Relaxed structures from a DFT study of the aqueous cleavage of the Si-O bond of Si(CH(CH3)2)(OH)2-OSiH3 (a cluster model of a low-k film or a silane's monolayer) by water (helped by H3PO4); 3 further explicit waters

They can include metastable forms and fragments. Learned potentials proposed many of the starting structures.

The reactants' complex (3 C, 23 H, 11 O, 1 P and 2 Si atoms, singlet), relaxed in B3LYP-D4 in a continuum of water:
40
pbc="F F F"
C 0.986 3.209 1.936
C 0.916 1.705 2.258
C 0.295 1.451 3.644
Si 0.048 0.758 0.919
O 0.793 0.931 -0.55
O 0.078 -0.848 1.282
O -1.497 1.273 0.743
Si -3.061 0.895 0.403
O -1.857 0.203 -3.658
O -0.813 -2.094 -0.872
P 0.155 -2.238 -1.999
O 1.362 -1.233 -1.869
O -0.503 -2.048 -3.413
O 0.805 -3.646 -2.161
O -0.379 2.269 -2.488
O 2.456 -2.256 1.468
O 2.1 -4.435 -0.104
H -0.021 3.658 1.905
H 1.563 3.745 2.708
H 1.468 3.402 0.964
H 1.948 1.307 2.265
H 0.294 0.381 3.905
H 0.858 1.988 4.426
H -0.748 1.807 3.685
H 0.351 1.503 -1.249
H -1.007 2.937 -2.172
H -3.453 -0.343 1.119
H -3.912 2.022 0.847
H -3.235 0.69 -1.055
H -2.69 0.149 -3.16
H -1.034 -1.199 -3.522
H -0.293 -1.424 0.554
H 1.164 -0.382 -1.356
H -2.121 0.384 -4.575
H -0.934 1.585 -2.929
H 2.23 -3.647 0.491
H 1.637 -1.708 1.443
H 3.143 -1.694 1.076
H 1.593 -5.074 0.421
H 1.316 -3.985 -1.331

The products' complex (3 C, 23 H, 11 O, 1 P and 2 Si atoms, singlet), relaxed in B3LYP-D4 in a continuum of water:
40
pbc="F F F"
C -0.175 -3.752 -0.652
C -0.6 -2.423 -1.306
C -1.879 -1.864 -0.654
Si 0.802 -1.199 -1.325
O 2.151 -1.756 -2.096
O 1.423 -0.87 0.166
O -0.171 0.05 2.203
Si -0.496 -0.947 3.496
O 3.108 1.339 0.321
O -1.829 1.734 -1.493
P -1.68 2.371 -0.044
O -2.849 3.462 -0.042
O -2.021 1.389 1.038
O -0.326 3.05 0.074
O 0.259 0.183 -2.055
O 1.286 2.237 1.847
O 1.636 2.46 -1.728
H -0.991 -4.492 -0.716
H 0.713 -4.189 -1.136
H 0.06 -3.611 0.416
H -0.82 -2.621 -2.373
H -2.687 -2.613 -0.692
H -2.238 -0.955 -1.157
H -1.71 -1.615 0.405
H 2.082 -1.983 -3.035
H 0.863 0.973 -2.066
H -1.425 -2.028 3.09
H -1.1 -0.173 4.609
H 0.803 -1.518 3.916
H 2.805 1.79 -0.501
H 2.705 0.443 0.249
H 0.812 -0.564 0.88
H -2.717 4.2 -0.661
H -0.941 0.535 1.74
H -1.105 1.081 -1.72
H 1.786 3.108 -2.432
H 2.098 1.913 1.281
H 0.833 1.396 2.153
H 0.917 2.825 -1.153
H 0.617 2.632 1.154

An intermediate (3 C, 23 H, 11 O, 1 P and 2 Si atoms, singlet), relaxed in B3LYP-D4 in a continuum of water:
40
pbc="F F F"
C 0.384 -0.174 -1.789
C 1.41 -0.812 -0.835
C 2.843 -0.373 -1.182
Si 0.946 -0.528 0.965
O 1.994 -0.92 2.192
O -0.528 0.132 1.325
O 1.719 1.187 1.096
Si 3.035 1.619 2.076
O 0.823 3.135 -0.225
O -3.562 -1.472 -1.42
P -2.945 -2.148 -0.124
O -4.037 -3.276 0.22
O -2.82 -1.146 0.991
O -1.686 -2.915 -0.457
O 0.217 -2.346 1.099
O -1.694 2.268 0.149
O -3.088 1.054 -1.866
H 0.366 0.922 -1.689
H 0.638 -0.406 -2.837
H -0.636 -0.54 -1.603
H 1.362 -1.903 -0.981
H 3.587 -0.797 -0.489
H 2.948 0.723 -1.158
H 3.106 -0.706 -2.199
H 2.089 -1.848 2.447
H -1.35 -0.432 1.244
H 3.284 3.034 1.715
H 2.672 1.523 3.502
H 4.218 0.803 1.747
H 1.075 3.097 -1.161
H 1.338 1.963 0.505
H -3.336 -0.493 -1.56
H -4.918 -2.924 0.433
H -2.246 2.747 0.787
H -0.54 -2.608 0.437
H -0.109 -2.594 1.981
H -0.156 2.977 -0.2
H -1.282 1.519 0.653
H -2.591 1.507 -1.138
H -2.528 1.152 -2.651
